Relaxed structures from a DFT study of Mn at the Σ13 (510)[001] symmetric tilt grain boundary in fcc Cu

They can include metastable forms and reference structures, such as a clean host or a free molecule. Learned potentials proposed many of the starting structures, and made any amorphous part.

A bicrystal and its third vector (Cu203Mn, net moment 4.5 μB), relaxed in r2SCAN:
204
Lattice="10.727 0 0 0 9.1162 -0.0001 0 -0.0001 24.3593" pbc="T T T"
Cu 2.687 0.598 0.001
Cu 6.264 0.599 0.001
Cu 9.837 0.598 0.001
Cu 0.9 4.282 0.002
Cu 4.476 4.282 0.001
Cu 8.051 4.282 0.002
Cu 2.688 6.122 0.001
Cu 6.264 6.122 0.001
Cu 9.838 6.122 0.001
Cu 0.899 7.958 0.001
Cu 4.476 7.958 0.001
Cu 8.051 7.958 0.001
Cu 2.687 2.711 1.158
Cu 6.263 2.711 1.159
Cu 9.838 2.711 1.159
Cu 0.899 0.909 1.521
Cu 4.475 0.909 1.521
Cu 8.05 0.909 1.523
Cu 2.687 8.116 1.773
Cu 6.263 8.117 1.775
Cu 9.838 8.117 1.775
Cu 0.899 6.391 1.905
Cu 4.475 6.392 1.905
Cu 8.051 6.392 1.906
Cu 2.687 4.803 2.251
Cu 6.262 4.802 2.251
Cu 9.838 4.802 2.251
Cu 0.9 3.072 2.754
Cu 4.474 3.072 2.754
Cu 8.05 3.072 2.755
Cu 2.687 1.21 3.16
Cu 6.261 1.21 3.162
Cu 9.839 1.21 3.162
Cu 0.9 8.513 3.495
Cu 4.473 8.513 3.495
Cu 8.05 8.512 3.496
Cu 2.687 6.782 3.817
Cu 6.261 6.783 3.817
Cu 9.84 6.783 3.817
Cu 0.901 5.112 4.12
Cu 4.473 5.112 4.12
Cu 8.05 5.113 4.12
Cu 2.687 3.377 4.464
Cu 6.259 3.378 4.461
Cu 9.841 3.378 4.461
Cu 0.902 1.585 4.841
Cu 4.472 1.585 4.841
Cu 8.05 1.584 4.838
Cu 2.686 8.914 5.225
Cu 6.259 8.913 5.223
Cu 9.841 8.913 5.223
Cu 0.902 7.158 5.604
Cu 4.471 7.158 5.604
Cu 8.05 7.159 5.6
Cu 2.686 5.419 5.94
Cu 6.258 5.419 5.934
Cu 9.842 5.419 5.934
Cu 0.901 3.692 6.242
Cu 4.472 3.692 6.242
Cu 8.05 3.688 6.232
Cu 2.686 1.955 6.577
Cu 6.26 1.954 6.567
Cu 9.84 1.954 6.567
Cu 0.902 0.2 6.948
Cu 4.47 0.2 6.948
Cu 8.05 0.2 6.941
Cu 2.686 7.523 7.336
Cu 6.258 7.529 7.326
Cu 9.842 7.529 7.326
Cu 0.902 5.734 7.719
Cu 4.47 5.733 7.719
Cu 8.05 5.73 7.694
Cu 2.686 4.003 8.066
Cu 6.262 3.996 8.051
Cu 9.837 3.996 8.051
Cu 0.899 2.329 8.361
Cu 4.473 2.329 8.361
Cu 8.05 2.327 8.353
Cu 2.686 0.593 8.685
Cu 6.262 0.599 8.669
Cu 9.837 0.6 8.669
Cu 0.9 7.905 9.011
Cu 4.472 7.905 9.011
Cu 8.05 7.897 8.998
Cu 6.278 6.044 9.4
Cu 9.821 6.044 9.4
Cu 2.686 6.038 9.451
Cu 0.885 4.311 9.938
Cu 4.487 4.311 9.938
Cu 8.049 4.307 9.92
Cu 2.686 2.711 10.27
Cu 6.269 2.711 10.266
Cu 9.83 2.711 10.266
Cu 0.893 0.988 10.399
Cu 4.479 0.987 10.399
Cu 8.05 0.988 10.395
Cu 6.276 8.216 10.64
Cu 9.823 8.215 10.64
Cu 2.686 8.191 10.674
Cu 0.84 6.427 11.012
Cu 4.532 6.427 11.012
Cu 8.049 6.395 11.02
Cu 2.686 1.149 12.181
Cu 6.285 1.143 12.181
Cu 9.813 1.143 12.181
Cu 0.861 2.933 12.181
Cu 4.511 2.933 12.181
Cu 8.049 2.995 12.181
Mn 2.687 4.847 12.181
Cu 6.247 4.819 12.178
Cu 9.85 4.819 12.177
Cu 0.88 8.524 12.181
Cu 4.492 8.524 12.181
Cu 8.049 8.502 12.181
Cu 0.839 6.427 13.349
Cu 4.533 6.427 13.349
Cu 8.05 6.395 13.341
Cu 2.686 8.191 13.687
Cu 6.276 8.215 13.721
Cu 9.823 8.215 13.721
Cu 0.893 0.987 13.963
Cu 4.479 0.987 13.963
Cu 8.05 0.988 13.966
Cu 2.686 2.711 14.092
Cu 6.269 2.711 14.095
Cu 9.83 2.711 14.095
Cu 0.886 4.311 14.424
Cu 4.487 4.311 14.424
Cu 8.049 4.307 14.443
Cu 2.686 6.038 14.91
Cu 6.279 6.044 14.962
Cu 9.821 6.044 14.962
Cu 0.9 7.905 15.35
Cu 4.472 7.905 15.35
Cu 8.05 7.897 15.363
Cu 2.686 0.592 15.676
Cu 6.262 0.599 15.692
Cu 9.837 0.599 15.692
Cu 0.899 2.329 16
Cu 4.473 2.329 16
Cu 8.05 2.326 16.008
Cu 2.686 4.002 16.296
Cu 6.262 3.996 16.31
Cu 9.837 3.996 16.31
Cu 0.902 5.733 16.643
Cu 4.47 5.733 16.643
Cu 8.05 5.729 16.668
Cu 2.686 7.523 17.025
Cu 6.258 7.529 17.036
Cu 9.842 7.529 17.036
Cu 0.903 0.2 17.413
Cu 4.47 0.2 17.413
Cu 8.05 0.2 17.421
Cu 2.687 1.955 17.785
Cu 6.26 1.953 17.794
Cu 9.84 1.953 17.794
Cu 0.901 3.692 18.12
Cu 4.472 3.692 18.12
Cu 8.05 3.688 18.13
Cu 2.687 5.419 18.422
Cu 6.258 5.419 18.428
Cu 9.842 5.419 18.428
Cu 0.902 7.157 18.758
Cu 4.471 7.157 18.758
Cu 8.05 7.159 18.761
Cu 2.687 8.913 19.136
Cu 6.259 8.913 19.139
Cu 9.841 8.913 19.138
Cu 0.902 1.585 19.52
Cu 4.472 1.585 19.52
Cu 8.05 1.584 19.523
Cu 2.687 3.377 19.898
Cu 6.26 3.378 19.9
Cu 9.841 3.378 19.9
Cu 0.901 5.112 20.242
Cu 4.473 5.112 20.242
Cu 8.05 5.113 20.241
Cu 2.687 6.782 20.545
Cu 6.261 6.782 20.545
Cu 9.84 6.782 20.545
Cu 0.901 8.512 20.867
Cu 4.473 8.512 20.867
Cu 8.05 8.512 20.866
Cu 2.687 1.21 21.202
Cu 6.262 1.21 21.2
Cu 9.839 1.21 21.2
Cu 0.9 3.072 21.608
Cu 4.474 3.072 21.608
Cu 8.05 3.072 21.606
Cu 2.687 4.802 22.111
Cu 6.263 4.802 22.11
Cu 9.838 4.802 22.11
Cu 0.899 6.391 22.457
Cu 4.475 6.391 22.457
Cu 8.051 6.391 22.456
Cu 2.687 8.116 22.588
Cu 6.263 8.117 22.587
Cu 9.838 8.117 22.587
Cu 0.899 0.909 22.841
Cu 4.475 0.909 22.841
Cu 8.051 0.909 22.839
Cu 2.687 2.711 23.204
Cu 6.263 2.711 23.203
Cu 9.838 2.711 23.203

A bicrystal and its third vector (Cu67Mn, net moment 4.4 μB), relaxed in r2SCAN:
68
Lattice="3.5757 0 0 0 9.1162 -0.0001 0 -0.0004 24.3886" pbc="T T T"
Cu 2.684 0.602 0
Cu 0.897 4.288 0.011
Cu 2.685 6.127 0
Cu 0.897 7.963 0
Cu 2.684 2.714 1.159
Cu 0.897 0.913 1.521
Cu 2.684 8.121 1.774
Cu 0.897 6.396 1.905
Cu 2.684 4.807 2.25
Cu 0.896 3.076 2.753
Cu 2.684 1.214 3.161
Cu 0.896 8.516 3.495
Cu 2.684 6.786 3.818
Cu 0.896 5.116 4.121
Cu 2.684 3.382 4.461
Cu 0.896 1.59 4.839
Cu 2.684 8.917 5.222
Cu 0.896 7.16 5.603
Cu 2.684 5.421 5.937
Cu 0.897 3.695 6.24
Cu 2.684 1.959 6.57
Cu 0.897 0.205 6.94
Cu 2.684 7.527 7.326
Cu 0.897 5.732 7.712
Cu 2.685 4 8.061
Cu 0.897 2.331 8.361
Cu 2.685 0.598 8.667
Cu 0.897 7.907 8.998
Cu 2.685 6.048 9.418
Cu 0.897 4.314 9.949
Cu 2.685 2.698 10.267
Cu 0.897 0.979 10.393
Cu 2.685 8.222 10.649
Cu 0.897 6.453 11.014
Cu 2.685 1.132 12.195
Cu 0.898 2.886 12.195
Mn 2.686 4.832 12.196
Cu 0.897 8.528 12.195
Cu 0.898 6.454 13.377
Cu 2.686 8.222 13.741
Cu 0.898 0.979 13.997
Cu 2.686 2.698 14.123
Cu 0.898 4.314 14.442
Cu 2.686 6.048 14.972
Cu 0.898 7.908 15.393
Cu 2.685 0.598 15.723
Cu 0.898 2.331 16.03
Cu 2.686 4 16.329
Cu 0.898 5.733 16.678
Cu 2.685 7.528 17.065
Cu 0.897 0.205 17.45
Cu 2.685 1.96 17.82
Cu 0.897 3.695 18.15
Cu 2.685 5.421 18.453
Cu 0.897 7.161 18.787
Cu 2.685 8.918 19.168
Cu 0.897 1.591 19.552
Cu 2.685 3.382 19.929
Cu 0.897 5.116 20.269
Cu 2.685 6.786 20.572
Cu 0.897 8.516 20.895
Cu 2.685 1.215 21.231
Cu 0.897 3.077 21.637
Cu 2.685 4.807 22.138
Cu 0.897 6.396 22.484
Cu 2.685 8.121 22.616
Cu 0.897 0.914 22.869
Cu 2.684 2.717 23.234
